Relaxed point defects in PdCaSn2O6 (Cmmm)

Each is one defect in a periodic cell, named by the atoms that it adds and removes. Nearby atoms may have rearranged, and its site needn't be the most stable one. Unless it was free, the lattice is the bulk crystal's, which may come from another functional.

One interstitial H atom (Ca8HO48Pd8Sn16, charge -1), relaxed in r2SCAN+rVV10:
81
Lattice="-7.3763 0 6.5023 -7.3763 0 -6.5023 0 -10.4409 0" pbc="T T T"
O -7.379 -6.903 -4.89
O -7.377 -3.539 -4.891
O -5.961 -9.05 -3.355
O -5.966 -1.388 -3.367
Pd -7.397 -10.438 -3.305
O -8.867 -9.092 -3.261
O -8.866 -1.345 -3.264
O -9.574 -6.564 -3.247
O -5.171 -6.569 -3.228
Pd -11.045 -5.219 -3.239
Ca -7.326 -5.218 -3.234
Pd -3.695 -5.218 -3.233
O -9.573 -3.874 -3.246
O -5.169 -3.865 -3.225
Ca -3.815 0 -3.194
O -11.055 -8.732 -1.626
O -3.646 -8.643 -1.628
Sn -5.547 -7.938 -1.625
Sn -12.899 -7.841 -1.625
Sn -9.213 -7.836 -1.626
O -7.367 -6.971 -1.626
O -7.363 -3.461 -1.626
Sn -12.898 -2.597 -1.624
Sn -9.211 -2.599 -1.627
Sn -5.546 -2.484 -1.627
O -3.639 -1.798 -1.627
O -11.054 -1.706 -1.626
H -5.24 -0.018 -1.626
Ca -3.808 -0.001 -0.06
Pd -14.744 -10.44 0.001
Ca -11.06 -10.44 0.025
O -13.267 -9.088 -0.007
O -8.867 -9.093 0.01
O -1.461 -9.088 -0.001
O -12.529 -6.553 -0.022
O -9.574 -6.565 -0.006
O -5.17 -6.569 -0.025
O -2.199 -6.549 0.002
Pd -11.044 -5.22 -0.011
Ca -7.327 -5.217 -0.019
Pd -3.695 -5.218 -0.019
Ca -0.021 -5.221 -0.004
O -12.528 -3.886 -0.023
O -9.573 -3.874 -0.007
O -5.169 -3.865 -0.027
O -2.197 -3.891 0.004
O -1.457 -1.353 -0.002
O -13.267 -1.35 -0.008
O -8.866 -1.344 0.009
Pd -7.396 -10.438 0.057
O -5.963 -9.048 0.106
O -5.962 -1.386 0.113
O -11.064 -8.705 1.634
O -3.689 -8.704 1.617
Sn -12.901 -7.787 1.607
Sn -9.216 -7.825 1.635
Sn -5.524 -7.786 1.643
Sn -1.84 -7.825 1.615
O -7.378 -6.902 1.638
O -7.378 -3.538 1.639
Sn -12.899 -2.653 1.604
Sn -5.523 -2.653 1.644
Sn -9.215 -2.614 1.635
Sn -1.837 -2.615 1.614
O -11.063 -1.735 1.633
O -3.686 -1.736 1.618
O -9.575 -6.55 3.246
O -9.573 -3.891 3.246
O -8.832 -1.353 3.25
Ca -3.685 0.001 3.224
O -8.833 -9.087 3.251
O -5.89 -9.088 3.257
O -5.152 -6.553 3.273
Ca -7.398 -5.221 3.255
O -5.153 -3.885 3.274
O -5.889 -1.351 3.258
Pd -7.366 0.001 3.256
Sn -9.197 -7.814 4.876
O -7.359 -6.93 4.876
O -7.356 -3.512 4.877
Sn -9.193 -2.627 4.876

One interstitial H atom (Ca8HO48Pd8Sn16, atomic moments summing to 1 μB), loosely relaxed in r2SCAN+rVV10:
81
Lattice="-7.3763 0 6.5023 -7.3763 0 -6.5023 0 -10.4409 0" pbc="T T T"
Pd -7.35 -10.439 -6.476
Sn -9.197 -7.811 -4.874
O -7.348 -6.928 -4.874
O -7.348 -3.511 -4.874
Sn -9.196 -2.626 -4.873
Ca -11.038 -10.44 -3.257
Pd -7.349 -10.438 -3.278
O -8.862 -9.076 -3.26
O -5.837 -9.076 -3.26
O -8.859 -1.362 -3.259
O -5.84 -1.363 -3.26
O -9.564 -6.549 -3.247
O -5.137 -6.549 -3.247
Pd -11.047 -5.219 -3.247
Ca -7.354 -5.219 -3.245
O -9.566 -3.886 -3.245
O -5.135 -3.887 -3.245
H -7.354 -10.44 -1.623
O -11.051 -8.723 -1.627
O -3.645 -8.722 -1.627
Sn -12.886 -7.834 -1.627
Sn -9.204 -7.82 -1.627
Sn -5.491 -7.821 -1.626
O -7.348 -6.945 -1.627
O -7.348 -3.493 -1.624
Sn -12.886 -2.604 -1.625
Sn -9.204 -2.618 -1.625
Sn -5.491 -2.618 -1.625
O -11.051 -1.716 -1.626
O -3.645 -1.717 -1.626
Ca -11.039 -10.44 0.005
Ca -3.666 -10.44 0.004
O -13.255 -9.094 0.011
O -8.862 -9.076 0.007
O -5.839 -9.075 0.007
O -1.447 -9.095 0.011
O -12.526 -6.562 -0.007
O -9.566 -6.551 -0.007
O -5.134 -6.551 -0.007
O -2.174 -6.563 -0.007
Ca -14.727 -5.22 -0.002
Pd -11.046 -5.219 -0.009
Ca -7.353 -5.219 -0.006
Pd -3.653 -5.219 -0.008
O -12.525 -3.875 -0.005
O -9.564 -3.889 -0.005
O -5.136 -3.89 -0.005
O -2.175 -3.873 -0.005
O -8.865 -1.363 0.008
O -5.835 -1.363 0.008
O -13.255 -1.344 0.011
O -1.445 -1.343 0.012
Pd -7.35 0 0.03
O -11.036 -8.708 1.626
O -3.66 -8.708 1.625
Sn -12.874 -7.811 1.628
Sn -9.196 -7.812 1.621
Sn -5.498 -7.812 1.62
O -7.348 -6.928 1.622
O -7.348 -3.51 1.622
Sn -12.874 -2.626 1.629
Sn -9.197 -2.627 1.622
Sn -5.497 -2.627 1.621
O -11.037 -1.731 1.626
O -3.659 -1.73 1.626
O -8.82 -9.095 3.239
O -5.879 -9.094 3.239
O -8.821 -1.344 3.239
O -5.877 -1.345 3.239
Ca -11.04 0.001 3.246
Pd -7.349 0 3.223
O -9.552 -6.565 3.255
O -5.149 -6.564 3.254
Pd -11.03 -5.22 3.254
Ca -7.351 -5.219 3.252
O -9.551 -3.875 3.257
O -5.15 -3.876 3.257
Sn -9.184 -7.835 4.875
O -7.348 -6.942 4.877
O -7.348 -3.496 4.876
Sn -9.184 -2.603 4.876

One interstitial H atom (Ca16HO96Pd16Sn32, charge +1), relaxed in r2SCAN+rVV10:
161
Lattice="0 0 13.0047 -7.3763 -10.4409 6.5023 7.3763 -10.4409 6.5023" pbc="T T T"
Ca 0.01 -5.22 3.25
Pd 3.688 -5.22 3.25
O -2.214 -3.879 3.243
O 2.208 -3.875 3.25
Sn -5.529 -7.828 4.877
Sn -1.847 -7.828 4.877
Sn 1.844 -7.83 4.877
O -0.005 -6.939 4.877
O -0.005 -3.502 4.877
Sn -1.847 -2.613 4.876
Sn 1.844 -2.611 4.877
Ca 3.688 -10.433 6.503
O -5.896 -9.101 6.496
O -1.479 -9.101 6.496
O 1.477 -9.097 6.503
O 5.9 -9.097 6.503
O -2.214 -6.562 6.511
O 2.208 -6.565 6.503
Pd -3.688 -5.22 6.527
Ca 0.01 -5.22 6.504
Pd 3.688 -5.22 6.503
O -2.214 -3.879 6.511
O 2.208 -3.875 6.504
Sn -5.531 -13.05 8.128
Sn -1.845 -13.05 8.128
Sn 1.839 -13.036 8.138
Sn 5.538 -13.036 8.137
O -3.688 -12.159 8.126
O 3.688 -12.161 8.127
O -3.688 -8.721 8.129
O 3.688 -8.724 8.13
Sn -5.538 -7.846 8.118
Sn -1.838 -7.846 8.118
Sn 1.845 -7.832 8.128
Sn 5.531 -7.832 8.128
O -0.005 -6.943 8.132
O -0.005 -3.497 8.132
O 2.215 -14.32 9.745
O -2.217 -6.56 9.744
Pd -3.688 -5.22 9.72
Ca 0.027 -5.22 9.75
O -2.216 -3.882 9.744
O -2.207 -14.317 9.752
O -5.899 -11.785 9.753
O -1.476 -11.785 9.753
O 1.48 -11.781 9.76
O 5.897 -11.781 9.76
Pd -7.375 -10.439 9.756
Ca -3.688 -10.449 9.752
Pd -0.001 -10.439 9.756
Ca 3.688 -10.436 9.757
O -5.893 -9.095 9.754
O -1.483 -9.095 9.754
O 1.475 -9.095 9.756
O 5.902 -9.094 9.755
O 2.208 -6.565 9.754
Pd 3.688 -5.22 9.755
O 2.209 -3.875 9.755
Pd -0.001 -0.002 9.756
Sn -1.843 -18.271 11.379
O 0.006 -17.38 11.38
O 0.006 -13.943 11.379
Sn -1.843 -13.052 11.379
Sn 1.847 -13.054 11.379
O -3.688 -12.16 11.379
O 3.688 -12.165 11.379
O -3.688 -8.708 11.379
O 3.688 -8.721 11.379
Sn -5.539 -7.843 11.379
Sn -1.837 -7.843 11.379
Sn 1.845 -7.831 11.379
Sn 5.531 -7.831 11.379
O -0.01 -6.937 11.379
H -3.688 -5.221 11.379
O -0.01 -3.504 11.379
Sn -1.837 -2.599 11.378
O -2.208 -17.006 13.005
O 2.214 -17.002 13.013
Ca -0.01 -15.661 13.006
O -2.207 -14.317 13.006
O 2.215 -14.32 13.014
O -5.899 -11.785 13.004
O -1.476 -11.785 13.004
O 1.479 -11.781 12.996
O 5.897 -11.781 12.996
Pd -7.375 -10.439 13.002
Ca -3.688 -10.449 13.006
Pd -0.001 -10.439 13.002
Ca 3.689 -10.436 13.001
O -5.893 -9.095 13.005
O -1.482 -9.094 13.005
O 1.475 -9.094 13.003
O 5.902 -9.094 13.003
O -2.217 -6.56 13.013
O 2.208 -6.565 13.003
Pd -3.688 -5.221 13.038
Ca 0.027 -5.22 13.008
Pd 3.688 -5.22 13.002
O -2.216 -3.882 13.014
O 2.209 -3.876 13.004
Pd -0.001 -0.002 13.002
O 0.005 -17.384 14.634
O 0.005 -13.939 14.634
Sn -5.531 -13.05 14.63
Sn -1.845 -13.05 14.63
Sn 1.839 -13.035 14.62
Sn 5.538 -13.035 14.62
O -3.688 -12.158 14.632
O 3.688 -12.16 14.631
O -3.688 -8.722 14.629
O 3.688 -8.723 14.628
Sn -5.538 -7.846 14.64
Sn -1.838 -7.846 14.64
Sn 1.845 -7.832 14.63
Sn 5.531 -7.832 14.63
O -0.005 -6.943 14.626
O -0.005 -3.498 14.625
O 2.217 -17 16.246
O 2.218 -14.322 16.246
O -2.214 -6.562 16.247
Pd -3.688 -5.22 16.23
O -2.208 -17.006 16.257
Ca -0.026 -15.661 16.252
O -2.208 -14.317 16.257
O -5.901 -11.788 16.257
O -1.474 -11.787 16.257
O 1.483 -11.787 16.255
O 5.893 -11.787 16.255
Ca -3.688 -10.446 16.259
Pd 0.001 -10.442 16.258
Ca 3.688 -10.433 16.255
O -5.897 -9.101 16.264
O -1.479 -9.1 16.264
O 1.477 -9.097 16.256
O 5.9 -9.097 16.256
O 2.208 -6.565 16.254
O 0.011 -17.378 17.881
O 0.011 -13.945 17.881
Sn -5.531 -13.051 17.881
Sn -1.845 -13.051 17.881
Sn 1.838 -13.039 17.881
O -3.688 -12.161 17.881
O 3.689 -12.175 17.881
O -3.688 -8.717 17.881
O 3.688 -8.722 17.881
O -2.208 -17.006 19.505
O 2.217 -17 19.515
Ca -0.026 -15.661 19.51
O -2.208 -14.317 19.506
O 2.217 -14.323 19.516
O -5.901 -11.788 19.505
O -1.474 -11.787 19.505
O 1.483 -11.787 19.506
O 5.893 -11.787 19.506
Ca -3.688 -10.446 19.504
Pd 0.001 -10.443 19.504
O 0.006 -17.384 21.128
O 0.005 -13.939 21.128
O 2.214 -17.002 22.749
O -2.207 -17.006 22.757
Ca -0.01 -15.661 22.757

One interstitial H atom (Ca8HO48Pd8Sn16, charge +1), loosely relaxed in HSE06:
81
Lattice="-7.3763 0 6.5023 -7.3763 0 -6.5023 0 -10.4409 0" pbc="T T T"
Sn -9.205 -7.845 -4.867
O -7.365 -6.946 -4.876
O -7.365 -3.496 -4.877
Sn -9.204 -2.597 -4.867
O -5.898 -9.084 -3.252
O -9.591 -6.571 -3.257
O -5.129 -6.566 -3.258
Ca -7.391 -5.221 -3.254
O -9.591 -3.871 -3.256
O -5.129 -3.876 -3.257
O -5.899 -1.358 -3.253
O -8.826 -9.089 -3.244
O -8.826 -1.353 -3.246
Ca -11.053 -0.001 -3.247
Pd -7.363 -0.001 -3.248
O -11.053 -8.714 -1.625
O -3.677 -8.706 -1.625
Sn -12.896 -7.831 -1.625
Sn -9.211 -7.832 -1.625
Sn -5.531 -7.844 -1.625
O -7.361 -6.938 -1.626
H -3.676 -5.221 -1.625
O -7.361 -3.504 -1.626
Sn -12.896 -2.611 -1.626
Sn -9.211 -2.61 -1.626
Sn -5.531 -2.598 -1.626
O -11.053 -1.728 -1.626
O -3.677 -1.737 -1.626
O -13.28 -9.089 -0.006
O -8.827 -9.089 -0.006
O -5.899 -9.084 0.002
O -1.455 -9.084 0.002
O -12.515 -6.571 0.005
O -9.591 -6.571 0.005
O -5.128 -6.566 0.006
O -2.225 -6.566 0.006
Ca -14.719 -5.221 0.003
Pd -11.053 -5.221 0.01
Ca -7.392 -5.221 0.003
Pd -3.677 -5.221 0.028
O -12.515 -3.871 0.005
O -9.591 -3.871 0.005
O -5.129 -3.876 0.007
O -2.225 -3.876 0.007
O -13.28 -1.354 -0.007
O -8.826 -1.354 -0.007
O -5.899 -1.358 0.001
O -1.456 -1.358 0.001
Pd -14.743 -0.001 -0.003
Ca -11.054 -0.001 -0.005
Pd -7.364 -0.001 -0.003
Ca -3.678 -0.001 0.002
O -11.053 -8.721 1.625
O -3.677 -8.721 1.626
Sn -12.902 -7.845 1.616
Sn -9.204 -7.845 1.617
Sn -5.526 -7.845 1.636
O -7.365 -6.946 1.626
O -7.365 -3.496 1.626
Sn -12.902 -2.597 1.616
Sn -9.204 -2.597 1.616
Sn -5.526 -2.597 1.635
O -11.053 -1.721 1.625
O -3.677 -1.722 1.626
O -9.601 -6.566 3.245
O -5.139 -6.571 3.246
Pd -11.053 -5.221 3.225
Ca -7.339 -5.221 3.248
Pd -3.677 -5.221 3.242
O -9.601 -3.876 3.245
O -5.139 -3.871 3.247
O -8.831 -1.358 3.249
Ca -11.054 -0.001 3.25
O -8.832 -9.084 3.251
O -5.904 -9.089 3.259
O -5.903 -1.353 3.257
Pd -7.367 -0.001 3.254
Sn -9.199 -7.844 4.877
O -7.37 -6.938 4.877
O -7.369 -3.504 4.877
Sn -9.199 -2.598 4.876

One interstitial H atom (Ca8HO48Pd8Sn16, atomic moments summing to 1 μB), loosely relaxed in HSE06:
81
Lattice="-7.3763 0 6.5023 -7.3763 0 -6.5023 0 -10.4409 0" pbc="T T T"
Sn -9.19 -7.822 -4.88
O -7.349 -6.936 -4.871
O -7.349 -3.503 -4.871
Sn -9.19 -2.616 -4.879
Ca -11.049 -10.44 -3.257
Pd -7.349 -10.44 -3.254
Pd -11.034 -5.219 -3.25
O -8.803 -9.085 -3.245
O -5.894 -9.084 -3.245
O -9.568 -6.572 -3.249
O -5.129 -6.572 -3.249
Ca -7.351 -5.219 -3.24
O -9.568 -3.866 -3.247
O -5.129 -3.866 -3.247
O -8.803 -1.353 -3.246
O -5.894 -1.354 -3.246
O -11.056 -8.718 -1.649
O -3.642 -8.718 -1.648
Sn -12.89 -7.834 -1.635
Sn -9.213 -7.815 -1.614
Sn -5.486 -7.814 -1.614
O -7.349 -6.951 -1.62
O -7.349 -3.488 -1.62
Sn -12.89 -2.605 -1.634
Sn -9.213 -2.623 -1.613
Sn -5.486 -2.624 -1.613
O -11.056 -1.721 -1.649
O -3.642 -1.72 -1.648
H -7.353 -10.44 -1.5
Pd -14.724 -10.44 0.001
Ca -11.023 -10.44 0.001
Ca -3.678 -10.44 0.001
O -13.268 -9.087 0.001
O -1.428 -9.087 0.001
O -8.911 -9.047 0.007
O -5.79 -9.046 0.006
O -12.52 -6.576 -0.009
O -2.179 -6.576 -0.009
O -9.587 -6.542 -0.003
O -5.112 -6.543 -0.004
Ca -14.727 -5.219 -0.006
Pd -11.058 -5.219 -0.006
Ca -7.351 -5.219 -0.003
Pd -3.641 -5.219 -0.006
O -12.52 -3.862 -0.007
O -9.587 -3.896 -0.002
O -5.112 -3.896 -0.002
O -2.179 -3.862 -0.007
O -13.268 -1.351 0
O -8.911 -1.392 0.007
O -5.79 -1.392 0.006
O -1.428 -1.351 0
Pd -7.35 0.001 0.057
O -11.059 -8.709 1.646
O -3.64 -8.709 1.644
Sn -12.885 -7.821 1.623
Sn -9.211 -7.808 1.616
Sn -5.488 -7.808 1.616
O -7.349 -6.936 1.616
O -7.349 -3.502 1.617
Sn -12.885 -2.617 1.623
Sn -9.211 -2.631 1.617
Sn -5.488 -2.63 1.616
O -11.059 -1.73 1.646
O -3.64 -1.729 1.644
Ca -11.028 -10.44 3.246
Pd -7.349 -10.44 3.208
O -8.804 -9.084 3.228
O -5.894 -9.085 3.228
O -9.573 -6.569 3.249
O -5.124 -6.569 3.249
Ca -7.35 -5.219 3.24
O -8.804 -1.354 3.227
O -5.894 -1.354 3.228
Pd -11.039 -5.219 3.254
O -9.572 -3.869 3.251
O -5.124 -3.869 3.25
Sn -9.185 -7.834 4.868
O -7.349 -6.941 4.864
O -7.349 -3.497 4.864
Sn -9.185 -2.604 4.869

One interstitial H atom (Ca8HO48Pd8Sn16, charge -1), loosely relaxed in HSE06:
81
Lattice="-7.3763 0 6.5023 -7.3763 0 -6.5023 0 -10.4409 0" pbc="T T T"
O -7.379 -6.91 -4.891
O -7.379 -3.531 -4.892
O -5.978 -1.395 -3.358
Pd -7.4 -10.439 -3.308
O -8.854 -9.083 -3.258
O -5.975 -9.043 -3.347
O -8.854 -1.354 -3.261
O -9.586 -6.571 -3.247
O -5.158 -6.573 -3.233
Pd -11.047 -5.22 -3.242
Ca -7.319 -5.216 -3.24
Pd -3.693 -5.218 -3.238
O -9.585 -3.868 -3.245
O -5.155 -3.86 -3.23
Ca -3.819 0.001 -3.195
O -11.055 -8.726 -1.625
O -3.646 -8.643 -1.626
Sn -5.537 -7.93 -1.625
Sn -12.9 -7.838 -1.626
Sn -9.214 -7.831 -1.626
O -7.363 -6.973 -1.626
O -7.36 -3.457 -1.626
Sn -12.899 -2.601 -1.627
Sn -9.212 -2.605 -1.626
Sn -5.536 -2.493 -1.625
O -3.638 -1.798 -1.626
O -11.054 -1.712 -1.625
H -5.257 -0.019 -1.625
Ca -3.815 -0.001 -0.057
Ca -11.057 -10.44 0.026
Pd -7.399 -10.439 0.049
O -13.278 -9.078 -0.007
O -8.854 -9.084 0.007
O -1.442 -9.077 0
O -12.517 -6.564 -0.017
O -9.587 -6.57 -0.006
O -5.158 -6.574 -0.018
O -2.21 -6.558 0.003
Pd -11.047 -5.219 -0.012
Ca -7.32 -5.216 -0.011
Pd -3.693 -5.217 -0.016
Ca -0.026 -5.22 0
O -12.517 -3.874 -0.017
O -9.586 -3.868 -0.006
O -5.156 -3.86 -0.019
O -2.208 -3.881 0.005
O -13.277 -1.361 -0.009
O -8.854 -1.354 0.007
O -1.439 -1.364 0
Pd -14.741 0.001 -0.008
O -5.975 -9.042 0.097
O -5.976 -1.394 0.106
O -11.064 -8.701 1.632
O -3.688 -8.701 1.619
Sn -12.902 -7.792 1.614
Sn -9.217 -7.825 1.634
Sn -5.526 -7.793 1.638
Sn -1.842 -7.825 1.616
O -7.379 -6.909 1.639
O -7.378 -3.53 1.641
Sn -12.901 -2.649 1.612
Sn -9.216 -2.614 1.634
Sn -5.524 -2.648 1.64
Sn -1.841 -2.615 1.617
O -11.063 -1.738 1.631
O -3.687 -1.738 1.62
Pd -7.365 -10.44 3.247
O -9.586 -6.559 3.246
O -9.584 -3.882 3.246
O -8.815 -1.364 3.25
Ca -3.684 0.001 3.225
O -8.817 -9.076 3.251
O -5.902 -9.078 3.259
O -5.141 -6.564 3.267
Ca -7.402 -5.22 3.251
O -5.14 -3.875 3.269
O -5.901 -1.359 3.26
Sn -9.202 -7.816 4.876
O -7.362 -6.933 4.876
O -7.36 -3.508 4.877
Sn -9.198 -2.625 4.876
